Relaxed structures from a DFT study of these cases:
- the reaction Zr(Me2amd)2* + F* + H(Me2amd)(g) → Zr(Me2amd)3* + HF(g) (Me2amd = N,N'-dimethylacetamidinate) at a top Zr atom (originally bonded to 6 F) on β-ZrF4(100)
- the reaction Zr(Me2amd)3* + F* → Zr vacancy + ZrF(Me2amd)3(g) (Me2amd = N,N'-dimethylacetamidinate) at a top Zr atom (originally bonded to 6 F) on β-ZrF4(100)
- the reaction Zr* + 4 F* → Zr vacancy + ZrF4(g) at a top Zr atom (originally bonded to 6 F) on β-ZrF4(100)
- the reaction Zr* + 4 F* + 3 H(Me2amd)(g) → Zr vacancy + ZrF(Me2amd)3(g) + 3 HF(g) (Me2amd = N,N'-dimethylacetamidinate) at a top Zr atom (originally bonded to 6 F) on β-ZrF4(100)
- the etch reaction ZrF4(s) + 3 H(Me2amd)(g) → ZrF(Me2amd)3(g) + 3 HF(g) (Me2amd = N,N'-dimethylacetamidinate) of bulk ZrF4 (C2/c)
- a top Zr atom (originally bonded to 6 F) carrying 2 Me2amd (the surface has 2 F fewer; Me2amd = N,N'-dimethylacetamidinate) on β-ZrF4(100)
- a top Zr atom (originally bonded to 6 F) carrying 3 Me2amd (the surface has 3 F fewer; Me2amd = N,N'-dimethylacetamidinate) on β-ZrF4(100)

They can include metastable forms and reference structures, such as a clean host or a free molecule. Learned potentials proposed many of the starting structures, and made any amorphous part.

A slab (C12F125H27N6Zr32), relaxed in r2SCAN+rVV10 with the first 54 atoms held:
202
Lattice="12.5928 0 0 3.1541 12.1914 0 0 0 32.5" pbc="T T F"
F 8.293 0.229 6.013
F 3.203 1.425 6
F 3.574 6.325 6.014
F 11.076 7.521 6
F 10.513 4.226 6.604
F 6.764 6.041 6.618
F 5.794 10.322 6.604
F 14.638 12.137 6.617
F 1.495 4.386 6.896
F 9.369 10.482 6.896
F 5.878 0.895 7.079
F 13.751 6.991 7.079
F 4.005 3.724 7.285
F 11.879 9.819 7.285
Zr 4.113 1.719 7.613
Zr 2.83 5.574 7.57
Zr 11.987 7.815 7.613
Zr 10.704 11.67 7.57
F 10.845 2.102 8.087
F 6.126 8.197 8.088
F 8.74 5.354 8.188
F 4.021 11.45 8.188
F 11.486 5.972 8.32
F 6.767 12.068 8.32
F 4.787 5.819 8.4
F 12.66 11.915 8.4
Zr 11.532 0.152 8.48
Zr 10.416 4.125 8.471
Zr 6.812 6.248 8.48
Zr 5.697 10.221 8.471
F 7.436 0.999 9.049
F 2.662 2.151 9
F 2.717 7.094 9.049
F 10.536 8.247 9.001
F 0.376 1.393 9.327
F 5.309 2.244 9.284
F 8.855 3.015 9.265
F 12.305 3.808 9.312
F 6.688 4.335 9.289
F 8.249 7.488 9.327
F 13.182 8.34 9.285
F 4.135 9.111 9.265
F 7.586 9.904 9.312
F 14.561 10.431 9.289
F 2.225 4.56 9.396
F 10.1 10.656 9.396
F 10.72 0.757 10.428
Zr 7.088 2.545 10.386
Zr 1.327 2.974 10.4
F 10.132 5.055 10.414
F 6.001 6.853 10.428
Zr 2.369 8.641 10.386
Zr 9.201 9.069 10.4
F 5.413 11.15 10.414
F 6.24 0.955 11.441
F 14.071 7.046 11.43
F 9.71 7.277 11.449
F 3.296 10.165 11.448
F 1.827 1.2 11.466
F 8.655 1.642 11.472
F 3.071 3.35 11.53
F 5.619 3.5 11.546
F 8.037 4.042 11.462
F 13.414 4.643 11.547
F 3.907 7.741 11.513
F 10.975 9.438 11.457
F 13.486 9.563 11.529
F 8.649 10.744 11.53
F 12.282 2.461 11.589
F 7.582 8.541 11.572
Zr 9.385 5.38 12.35
F 5.576 9.568 12.316
Zr 4.651 11.474 12.33
F 12.207 0.109 12.377
Zr 10.591 1.462 12.371
F 10.302 3.484 12.42
F 7.482 6.173 12.376
Zr 5.888 7.559 12.388
F 12.97 11.786 12.736
F 5.058 5.685 12.774
F 11.413 5.672 12.787
F 6.638 11.77 12.758
F 4.589 1.786 13.046
Zr 13.429 6.02 13.149
F 10.572 11.301 13.074
Zr 8.665 12.076 13.133
Zr 4.306 3.804 13.185
F 2.669 5.118 13.226
F 12.478 7.882 13.193
Zr 12.184 9.923 13.158
F 9.217 1.778 13.949
F 2.227 7.377 13.932
F 10.485 8.943 13.898
F 1.434 0.663 14.01
F 13.061 3.968 14.003
F 8.589 4.311 14.021
F 9.406 6.707 13.951
F 4.671 7.922 14.043
F 14.101 9.741 13.996
F 3.983 10.418 13.99
F 6.819 1.195 14.072
F 6.207 3.615 14.055
F 7.16 7.982 14.055
F 8.393 10.221 14.084
F 11.746 1.795 14.18
F 2.736 2.781 14.196
F 4.6 0.268 14.998
Zr 0.944 2.32 15.11
F 12.876 6.222 15.11
Zr 8.927 8.401 15.096
F 12.014 10.652 15.091
Zr 7.77 2.704 15.157
F 4.189 4.582 15.157
Zr 3.097 8.893 15.179
F 10.64 7.494 16.045
F 9.635 3.165 16.059
F 5.959 2.238 16.225
F 1.702 3.95 16.233
F 8.258 6.762 16.236
F 3.512 6.919 16.234
F 13.957 8.266 16.228
F 8.208 1.017 16.265
F 4.827 9.32 16.348
F 9.846 9.843 16.255
F 15.227 10.386 16.272
F 2.233 1.291 16.36
F 7.505 9.151 16.382
F 7.422 4.277 16.502
F 12.167 2.525 16.689
Zr 4.4 0.997 16.959
Zr 3.28 5.023 17.048
F 11.542 5.257 16.975
Zr 12.404 7.196 17.028
Zr 11.286 11.206 17.111
F 9.297 12.093 17.147
F 3.814 2.982 17.196
F 6.694 11.333 17.163
F 5.838 7.354 17.288
F 12.008 9.206 17.423
F 14.105 6.08 17.533
F 13.077 11.734 17.459
F 5.315 5.078 17.574
Zr 10.647 3.593 17.829
Zr 7.217 5.914 17.839
Zr 6.172 9.361 17.949
F 9.206 5.065 18.184
H 3.381 8.656 18.433
F 7.691 7.8 18.633
F 4.757 10.726 18.629
F 9.503 2.328 18.679
H 14.927 10.681 18.834
F 4.498 1.051 18.852
F 3.163 4.779 18.944
H 3.77 6.982 18.868
F 12.022 7.035 18.877
F 10.892 11.096 18.966
H 2.166 2.164 19.224
C 3.708 8.002 19.242
H 0.666 1.235 19.313
F 11.877 3.694 19.275
F 7.05 10.267 19.518
F 7.001 5.372 19.648
N 5.006 8.465 19.743
C 14.561 10.883 19.838
C 1.475 1.661 19.908
H 14.258 11.934 19.86
H 2.938 8.04 20.015
H 13.665 10.274 19.999
H 1.04 2.427 20.557
H 4.503 5.995 20.588
N 2.104 0.598 20.655
H 3.547 2.812 20.843
N 3.005 10.567 20.806
Zr 5.221 10.626 20.782
C 5.419 7.918 20.938
H 5.021 1.904 21.191
C 3.234 0.749 21.358
C 4.937 6.577 21.396
C 3.979 2.041 21.477
N 6.147 8.731 21.646
H 5.761 6.004 21.816
H 8.807 11.315 21.838
N 6.76 11.809 21.937
C 2.994 11.081 22.031
H 13.554 11.751 22.083
H 4.182 6.711 22.176
H 11.604 0.828 22.286
H 3.956 2.38 22.517
C 14.512 11.984 22.542
C 8.053 11.659 22.557
N 4.104 10.783 22.712
C 6.721 8.37 22.919
H 7.783 8.619 22.919
H 5.256 0.401 23.001
H 6.615 7.31 23.154
H 7.994 10.919 23.356
H 14.425 11.921 23.625
H 6.239 8.948 23.711
H 1.224 0.359 23.865
C 4.392 11.457 23.958
H 5.39 11.175 24.289
H 3.684 11.172 24.744

A slab (C12F125H27N6Zr32), relaxed in r2SCAN+rVV10 with the first 54 atoms held:
202
Lattice="12.5928 0 0 3.1541 12.1914 0 0 0 32.5" pbc="T T F"
F 8.293 0.229 6.013
F 3.203 1.425 6
F 3.574 6.325 6.014
F 11.076 7.521 6
F 10.513 4.226 6.604
F 6.764 6.041 6.618
F 5.794 10.322 6.604
F 14.638 12.137 6.617
F 1.495 4.386 6.896
F 9.369 10.482 6.896
F 5.878 0.895 7.079
F 13.751 6.991 7.079
F 4.005 3.724 7.285
F 11.879 9.819 7.285
Zr 4.113 1.719 7.613
Zr 2.83 5.574 7.57
Zr 11.987 7.815 7.613
Zr 10.704 11.67 7.57
F 10.845 2.102 8.087
F 6.126 8.197 8.088
F 8.74 5.354 8.188
F 4.021 11.45 8.188
F 11.486 5.972 8.32
F 6.767 12.068 8.32
F 4.787 5.819 8.4
F 12.66 11.915 8.4
Zr 11.532 0.152 8.48
Zr 10.416 4.125 8.471
Zr 6.812 6.248 8.48
Zr 5.697 10.221 8.471
F 7.436 0.999 9.049
F 2.662 2.151 9
F 2.717 7.094 9.049
F 10.536 8.247 9.001
F 0.376 1.393 9.327
F 5.309 2.244 9.284
F 8.855 3.015 9.265
F 12.305 3.808 9.312
F 6.688 4.335 9.289
F 8.249 7.488 9.327
F 13.182 8.34 9.285
F 4.135 9.111 9.265
F 7.586 9.904 9.312
F 14.561 10.431 9.289
F 2.225 4.56 9.396
F 10.1 10.656 9.396
F 10.72 0.757 10.428
Zr 7.088 2.545 10.386
Zr 1.327 2.974 10.4
F 10.132 5.055 10.414
F 6.001 6.853 10.428
Zr 2.369 8.641 10.386
Zr 9.201 9.069 10.4
F 5.413 11.15 10.414
F 6.205 0.96 11.429
F 14.101 7.03 11.427
F 9.716 7.276 11.448
F 3.3 10.169 11.449
F 1.813 1.197 11.483
F 8.643 1.625 11.474
F 3.091 3.336 11.502
F 5.618 3.498 11.545
F 8.041 4.022 11.479
F 3.909 7.749 11.511
F 10.943 9.444 11.506
F 13.496 9.56 11.541
F 8.63 10.768 11.494
F 12.277 2.457 11.581
F 13.414 4.631 11.561
F 7.584 8.544 11.57
F 7.492 6.164 12.334
F 5.586 9.577 12.321
Zr 4.648 11.464 12.343
F 12.2 0.099 12.402
Zr 10.591 1.452 12.357
F 10.291 3.475 12.415
Zr 9.389 5.391 12.351
Zr 5.884 7.563 12.383
F 12.949 11.774 12.718
F 5.072 5.693 12.772
F 11.41 5.668 12.781
F 6.628 11.79 12.783
F 4.599 1.794 13.122
Zr 13.433 6.043 13.149
F 12.476 7.876 13.098
F 10.543 11.263 13.123
Zr 8.662 12.056 13.12
Zr 4.311 3.817 13.163
F 2.685 5.147 13.166
Zr 12.189 9.912 13.202
F 6.865 1.241 13.936
F 1.428 0.65 14.043
F 9.26 1.746 13.953
F 6.227 3.674 14.044
F 13.048 4.049 14.049
F 8.608 4.312 14.044
F 9.391 6.72 13.965
F 2.194 7.346 14.032
F 4.642 7.933 14.041
F 7.124 7.903 14.033
F 8.369 10.117 13.966
F 4.001 10.406 14.014
F 11.766 1.845 14.144
F 2.677 2.817 14.082
F 10.565 8.905 14.056
F 14.08 9.712 14.053
F 4.749 0.165 15.027
Zr 0.956 2.351 15.066
Zr 7.778 2.671 15.079
F 4.147 4.569 15.135
F 12.727 6.325 15.087
Zr 8.843 8.406 15.131
F 12.012 10.719 15.109
Zr 3.152 8.905 15.281
F 9.666 3.128 16.03
F 5.884 2.224 16.073
F 8.141 1.011 16.22
F 1.734 3.945 16.234
F 8.114 6.665 16.227
F 10.457 7.474 16.23
F 9.724 9.96 16.191
F 2.333 1.423 16.305
F 3.526 6.964 16.27
F 13.962 8.3 16.307
F 7.337 9.057 16.289
F 2.715 10.461 16.277
F 4.836 9.148 16.542
F 7.424 4.039 16.623
F 12.202 2.457 16.66
Zr 4.39 1.058 16.956
Zr 3.277 5.09 17.038
F 11.567 5.208 16.984
Zr 12.355 7.215 17.005
F 6.575 11.435 17.002
Zr 11.2 11.216 17.098
F 6.137 0.022 17.3
F 3.929 3.108 17.313
F 5.396 5.482 17.28
F 11.904 9.212 17.34
F 13.005 11.757 17.425
F 14.059 6.058 17.49
Zr 10.715 3.511 17.783
Zr 7.32 5.673 17.851
F 9.296 5.06 18.177
Zr 6.265 9.667 18.156
F 6.859 7.557 18.335
H 14.085 9.829 18.518
F 8.155 9.948 18.473
F 9.426 2.399 18.641
F 4.286 1.016 18.846
F 3.409 5.116 18.923
F 11.965 7.03 18.851
F 10.918 11.049 18.975
F 5.093 11.111 18.98
F 11.941 3.488 19.235
F 4.701 8.726 19.185
H 14.52 8.373 19.436
H 10.08 0.004 19.547
C 14.142 9.395 19.52
F 7.028 5.082 19.626
H 13.127 9.343 19.928
N 15.041 10.146 20.362
H 4.377 6.645 20.508
H 8.357 8.28 20.46
H 9.218 10.848 20.45
N 6.699 9.609 20.584
C 13.415 12.008 20.606
H 6.766 7.528 20.73
C 14.763 11.397 20.766
Zr 4.533 10.179 20.945
H 12.634 11.318 20.928
C 7.393 8.382 20.971
H 10.167 0.757 21.142
H 2.693 1.478 21.056
C 7.204 10.786 21.104
H 12.363 1.903 21.18
N 6.266 11.657 21.305
N 3.218 12 21.302
H 2.841 6.785 21.35
C 8.658 10.95 21.383
H 4.372 1.159 21.464
C 3.928 6.856 21.475
C 3.347 0.844 21.655
H 8.887 11.908 21.842
C 12.538 1.111 21.916
N 4.368 8.16 21.915
H 7.564 8.357 22.052
H 8.998 10.156 22.051
H 4.247 6.069 22.166
H 0.87 1.349 22.436
H 3.113 1.016 22.711
H 11.732 1.152 22.658
C 3.933 8.722 23.029
N 4.36 9.983 23.152
H 2.934 7.005 23.848
H 14.587 8.502 23.87
C 2.995 8.079 24.001
H 4.355 11.808 24.126
C 3.878 10.833 24.212
H 15.385 10.994 24.174
H 3.301 8.285 25.026
H 4.126 10.431 25.201

A slab (C12F125H27N6Zr32), relaxed in r2SCAN+rVV10 with the first 54 atoms held:
202
Lattice="12.5928 0 0 3.1541 12.1914 0 0 0 32.5" pbc="T T F"
F 8.293 0.229 6.013
F 3.203 1.425 6
F 3.574 6.325 6.014
F 11.076 7.521 6
F 10.513 4.226 6.604
F 6.764 6.041 6.618
F 5.794 10.322 6.604
F 14.638 12.137 6.617
F 1.495 4.386 6.896
F 9.369 10.482 6.896
F 5.878 0.895 7.079
F 13.751 6.991 7.079
F 4.005 3.724 7.285
F 11.879 9.819 7.285
Zr 4.113 1.719 7.613
Zr 2.83 5.574 7.57
Zr 11.987 7.815 7.613
Zr 10.704 11.67 7.57
F 10.845 2.102 8.087
F 6.126 8.197 8.088
F 8.74 5.354 8.188
F 4.021 11.45 8.188
F 11.486 5.972 8.32
F 6.767 12.068 8.32
F 4.787 5.819 8.4
F 12.66 11.915 8.4
Zr 11.532 0.152 8.48
Zr 10.416 4.125 8.471
Zr 6.812 6.248 8.48
Zr 5.697 10.221 8.471
F 7.436 0.999 9.049
F 2.662 2.151 9
F 2.717 7.094 9.049
F 10.536 8.247 9.001
F 0.376 1.393 9.327
F 5.309 2.244 9.284
F 8.855 3.015 9.265
F 12.305 3.808 9.312
F 6.688 4.335 9.289
F 8.249 7.488 9.327
F 13.182 8.34 9.285
F 4.135 9.111 9.265
F 7.586 9.904 9.312
F 14.561 10.431 9.289
F 2.225 4.56 9.396
F 10.1 10.656 9.396
F 10.72 0.757 10.428
Zr 7.088 2.545 10.386
Zr 1.327 2.974 10.4
F 10.132 5.055 10.414
F 6.001 6.853 10.428
Zr 2.369 8.641 10.386
Zr 9.201 9.069 10.4
F 5.413 11.15 10.414
F 6.222 0.953 11.427
F 14.076 7.031 11.409
F 9.711 7.275 11.448
F 1.817 1.197 11.483
F 8.649 1.637 11.479
F 3.082 3.346 11.513
F 5.621 3.503 11.542
F 8.039 4.032 11.47
F 3.904 7.743 11.509
F 10.952 9.444 11.492
F 13.494 9.554 11.544
F 3.298 10.17 11.454
F 8.634 10.756 11.512
F 12.281 2.455 11.584
F 13.411 4.634 11.55
F 7.581 8.542 11.57
Zr 9.385 5.382 12.35
F 5.579 9.574 12.315
Zr 4.65 11.468 12.342
F 12.202 0.101 12.408
Zr 10.594 1.454 12.363
F 10.296 3.475 12.416
F 7.485 6.166 12.355
Zr 5.883 7.562 12.382
F 12.947 11.776 12.711
F 5.065 5.692 12.767
F 11.41 5.673 12.778
F 6.628 11.781 12.78
F 4.596 1.792 13.074
Zr 13.431 6.039 13.135
F 12.47 7.886 13.14
F 10.549 11.273 13.116
Zr 8.66 12.065 13.126
Zr 4.317 3.816 13.17
F 2.678 5.141 13.194
Zr 12.18 9.92 13.195
F 2.207 7.392 13.934
F 1.435 0.66 14.048
F 6.858 1.233 13.96
F 9.262 1.737 13.96
F 13.058 4.026 14.019
F 8.606 4.294 14.036
F 9.389 6.707 13.954
F 4.646 7.929 14.036
F 7.128 7.942 14.038
F 10.516 8.917 13.997
F 14.097 9.764 14.028
F 8.367 10.161 14.024
F 4.011 10.413 14.021
F 2.711 2.806 14.117
F 6.222 3.646 14.052
F 11.768 1.838 14.159
F 4.711 0.231 15.012
Zr 0.962 2.362 15.073
Zr 7.787 2.658 15.106
F 4.172 4.582 15.14
F 12.81 6.288 15.084
Zr 8.866 8.39 15.115
F 11.998 10.663 15.12
Zr 3.103 8.895 15.22
F 5.912 2.216 16.129
F 9.646 3.114 16.057
F 10.506 7.456 16.143
F 8.142 0.972 16.233
F 1.753 3.965 16.224
F 8.12 6.689 16.201
F 3.454 6.97 16.215
F 13.905 8.302 16.206
F 9.736 9.898 16.248
F 2.318 1.435 16.342
F 7.394 9.078 16.342
F 2.732 10.413 16.311
F 4.83 9.08 16.495
F 7.41 4.089 16.579
F 12.215 2.494 16.673
F 11.558 5.17 16.867
F 6.573 11.426 16.945
Zr 4.385 1.062 16.967
Zr 3.3 5.107 17.037
Zr 12.354 7.179 17.012
Zr 11.203 11.186 17.142
F 5.408 5.602 17.238
F 3.944 3.132 17.323
F 9.251 12.157 17.29
F 11.89 9.172 17.392
F 14.058 6.047 17.523
F 13.005 11.712 17.474
Zr 10.726 3.539 17.81
Zr 7.337 5.685 17.86
Zr 6.21 9.631 18.029
H 12.502 0.075 18.085
F 9.315 5.109 18.138
F 7.035 7.572 18.402
F 9.37 2.498 18.662
H 14.006 8.223 18.713
F 4.233 1.008 18.848
F 11.778 6.89 18.797
H 13.939 9.985 18.794
H 11.291 1.062 18.886
F 3.477 5.195 18.916
F 7.861 10.038 18.885
C 12.308 0.659 18.986
H 0.436 1.486 19.021
F 5.156 11.061 18.963
F 10.888 11.064 19.007
F 11.866 3.777 19.305
F 5.014 8.695 19.336
C 13.919 9.083 19.404
F 6.989 4.949 19.561
H 12.94 9.013 19.89
N 15.58 12.016 20.143
N 2.422 9.108 20.318
H 9.672 0.308 20.485
H 13.702 6.801 20.598
H 2.768 1.68 20.675
Zr 4.226 10.333 20.892
H 8.515 11.537 20.853
H 10.564 1.707 21.063
H 2.612 6.025 21.117
H 8.189 9.188 21.108
C 2.678 8.153 21.196
C 14.786 12.051 21.203
C 10.363 0.653 21.26
C 1.934 6.86 21.304
H 6.885 8.027 21.374
C 2.347 1.296 21.611
N 6.289 9.996 21.609
H 1.317 1.647 21.688
C 7.303 8.976 21.714
C 6.582 11.307 21.7
N 5.494 12.049 21.669
C 7.985 11.816 21.767
H 4.864 0.706 21.87
N 3.708 8.472 21.984
H 9.873 0.564 22.225
N 15.244 11.26 22.172
H 14.136 6.739 22.317
H 2.908 1.738 22.442
H 4.645 6.623 22.429
H 8.514 11.354 22.603
H 7.63 8.834 22.752
C 4.261 7.527 22.92
H 13.591 10.2 22.962
C 14.425 10.841 23.28
H 5.09 7.998 23.446
H 3.526 7.208 23.67
H 14.008 11.687 23.836
H 15.039 10.263 23.969

A slab (C12F125H27N6Zr32), relaxed in r2SCAN+rVV10 with the first 54 atoms held:
202
Lattice="12.5928 0 0 3.1541 12.1914 0 0 0 32.5" pbc="T T F"
F 8.293 0.229 6.013
F 3.203 1.425 6
F 3.574 6.325 6.014
F 11.076 7.521 6
F 10.513 4.226 6.604
F 6.764 6.041 6.618
F 5.794 10.322 6.604
F 14.638 12.137 6.617
F 1.495 4.386 6.896
F 9.369 10.482 6.896
F 5.878 0.895 7.079
F 13.751 6.991 7.079
F 4.005 3.724 7.285
F 11.879 9.819 7.285
Zr 4.113 1.719 7.613
Zr 2.83 5.574 7.57
Zr 11.987 7.815 7.613
Zr 10.704 11.67 7.57
F 10.845 2.102 8.087
F 6.126 8.197 8.088
F 8.74 5.354 8.188
F 4.021 11.45 8.188
F 11.486 5.972 8.32
F 6.767 12.068 8.32
F 4.787 5.819 8.4
F 12.66 11.915 8.4
Zr 11.532 0.152 8.48
Zr 10.416 4.125 8.471
Zr 6.812 6.248 8.48
Zr 5.697 10.221 8.471
F 7.436 0.999 9.049
F 2.662 2.151 9
F 2.717 7.094 9.049
F 10.536 8.247 9.001
F 0.376 1.393 9.327
F 5.309 2.244 9.284
F 8.855 3.015 9.265
F 12.305 3.808 9.312
F 6.688 4.335 9.289
F 8.249 7.488 9.327
F 13.182 8.34 9.285
F 4.135 9.111 9.265
F 7.586 9.904 9.312
F 14.561 10.431 9.289
F 2.225 4.56 9.396
F 10.1 10.656 9.396
F 10.72 0.757 10.428
Zr 7.088 2.545 10.386
Zr 1.327 2.974 10.4
F 10.132 5.055 10.414
F 6.001 6.853 10.428
Zr 2.369 8.641 10.386
Zr 9.201 9.069 10.4
F 5.413 11.15 10.414
F 6.204 0.957 11.423
F 14.089 7.031 11.419
F 3.301 10.171 11.446
F 1.813 1.198 11.483
F 8.644 1.624 11.479
F 3.092 3.338 11.502
F 5.622 3.497 11.548
F 8.043 4.018 11.482
F 9.719 7.278 11.455
F 3.905 7.745 11.507
F 10.952 9.459 11.49
F 13.499 9.556 11.544
F 8.636 10.763 11.504
F 12.278 2.455 11.582
F 13.411 4.63 11.557
F 7.584 8.543 11.573
F 7.492 6.159 12.328
F 5.585 9.576 12.319
Zr 4.647 11.465 12.34
F 12.198 0.1 12.406
Zr 10.591 1.45 12.359
F 10.293 3.473 12.416
Zr 9.388 5.386 12.354
Zr 5.881 7.562 12.38
F 12.945 11.773 12.726
F 5.074 5.69 12.766
F 11.409 5.669 12.785
F 6.627 11.792 12.781
F 4.594 1.794 13.111
Zr 13.435 6.043 13.138
F 12.469 7.88 13.113
F 10.541 11.273 13.145
Zr 8.658 12.062 13.123
Zr 4.314 3.819 13.164
F 2.687 5.15 13.161
Zr 12.18 9.911 13.201
F 6.862 1.261 13.917
F 1.434 0.653 14.043
F 9.27 1.741 13.967
F 13.056 4.048 14.044
F 9.373 6.697 13.974
F 2.196 7.355 14.012
F 4.635 7.926 14.026
F 7.12 7.888 14.032
F 10.503 8.907 13.975
F 14.087 9.721 14.043
F 8.336 10.136 13.981
F 3.996 10.412 14.008
F 11.772 1.849 14.147
F 2.686 2.819 14.083
F 6.219 3.674 14.061
F 8.617 4.288 14.057
F 4.757 0.188 15.036
Zr 0.965 2.352 15.061
Zr 7.777 2.654 15.091
F 4.14 4.586 15.138
F 12.762 6.328 15.076
Zr 8.839 8.412 15.11
F 12 10.622 15.13
Zr 3.135 8.911 15.265
F 5.892 2.22 16.1
F 9.629 3.071 16.107
F 10.495 7.512 16.146
F 8.108 0.958 16.204
F 1.745 3.941 16.234
F 9.727 9.949 16.194
F 2.348 1.432 16.306
F 8.159 6.686 16.277
F 3.501 6.977 16.277
F 13.942 8.302 16.315
F 7.326 9.042 16.27
F 2.713 10.448 16.292
F 4.861 9.166 16.448
F 7.409 4.062 16.602
F 12.221 2.445 16.668
F 11.498 5.199 16.823
Zr 4.391 1.061 16.977
Zr 3.278 5.101 17.04
Zr 12.336 7.191 16.982
F 6.575 11.437 16.999
Zr 11.199 11.185 17.144
F 6.114 0.011 17.35
F 3.942 3.132 17.332
F 5.401 5.513 17.265
F 11.901 9.174 17.446
F 13.004 11.722 17.387
F 14.021 6.024 17.484
Zr 10.773 3.534 17.787
Zr 7.32 5.67 17.855
Zr 6.247 9.652 18.105
F 9.287 5.008 18.195
F 6.863 7.539 18.4
F 8.133 9.903 18.443
F 9.678 2.341 18.795
F 11.781 6.879 18.776
F 4.205 1.04 18.864
F 3.431 5.194 18.927
F 4.56 8.683 18.945
F 5.114 11.055 19.011
F 10.944 11.09 19.023
F 12.094 3.749 19.139
H 14.518 7.859 19.118
F 7.022 5.034 19.619
H 10.536 0.057 19.668
H 13.595 10.505 19.729
C 14.223 7.708 20.159
H 14.177 6.626 20.32
H 13.218 8.118 20.293
C 13.891 11.382 20.301
N 6.582 9.543 20.532
H 7.453 11.448 20.486
H 8.653 7.849 20.625
H 8.626 10.154 20.649
N 15.282 11.256 20.668
Zr 4.317 9.765 20.811
H 11.363 1.581 20.937
H 13.042 2.129 20.876
N 2.611 8.353 20.988
C 7.631 10.48 20.951
H 4.605 5.962 21.056
C 6.633 8.293 21.127
C 0.232 0.034 21.243
H 13.238 11.445 21.181
H 2.894 1.102 21.311
C 12.35 1.448 21.373
C 7.945 7.642 21.431
N 5.453 7.83 21.364
H 7.845 6.568 21.561
N 4.576 11.816 21.692
C 5.125 6.515 21.842
H 7.612 10.611 22.038
C 2.394 0.593 22.144
H 5.995 5.938 22.159
H 8.373 8.066 22.343
C 2.392 8.648 22.257
H 12.311 1.739 22.426
H 3.161 0.095 22.733
H 4.438 6.615 22.685
H 13.347 7.331 22.658
H 12.947 9.042 22.731
H 1.94 1.36 22.781
N 3.4 9.34 22.792
C 13.717 8.305 22.977
H 13.855 8.306 24.056
C 3.274 9.99 24.072
H 15.031 10.702 24.102
H 4.186 10.552 24.27
H 3.137 9.275 24.891
